Relaxed surfaces of SnAuGa (P-6m2)

Miller indices refer to the conventional cell with roughly a = 4.5 Å, c = 7.5 Å. A slab's termination, or an adsorbate's site, needn't be the most stable one. Unless it was free, the lattice is the bulk crystal's, which may come from another functional.

A (0001) slab (8 Au, 8 Ga and 8 Sn atoms), relaxed in r2SCAN with the first 10 atoms held:
24
Lattice="4.2601 0 0 0 7.3787 0 0 0 30.5576" pbc="T T F"
Ga 2.13 1.23 12.779
Ga 0 4.919 12.779
Au 0 2.46 13.733
Au 2.13 6.149 13.733
Sn 0 0 15.279
Sn 2.13 3.689 15.279
Au 0 2.46 16.824
Au 2.13 6.149 16.824
Ga 2.13 1.23 17.778
Ga 0 4.919 17.778
Sn 0 0.841 7.59
Ga 0 5.342 8.371
Au 2.13 6.717 8.814
Au 0 3.015 9.331
Ga 2.13 1.696 10.002
Sn 2.13 4.537 10.693
Sn 0 7.333 10.984
Sn 2.13 3.644 19.573
Sn 0 0.847 19.865
Ga 0 5.385 20.555
Au 2.13 6.705 21.226
Au 0 3.028 21.744
Ga 2.13 1.653 22.187
Sn 2.13 4.53 22.968

A (0001) slab (4 Au, 4 Ga and 4 Sn atoms), relaxed in r2SCAN with the first 4 atoms held:
12
Lattice="4.2601 0 0 -2.1301 3.6894 0 0 0 29.012" pbc="T T F"
Ga 2.13 1.23 12.779
Au 0 2.46 13.733
Sn 0 0 15.279
Au 0 2.46 16.824
Sn 0 0 7.272
Au 0 2.46 8.604
Ga 2.13 1.23 9.522
Sn 0 0 11.067
Ga 2.13 1.23 17.846
Sn 0 0 19.6
Au 0 2.46 21.155
Ga 2.13 1.23 21.795
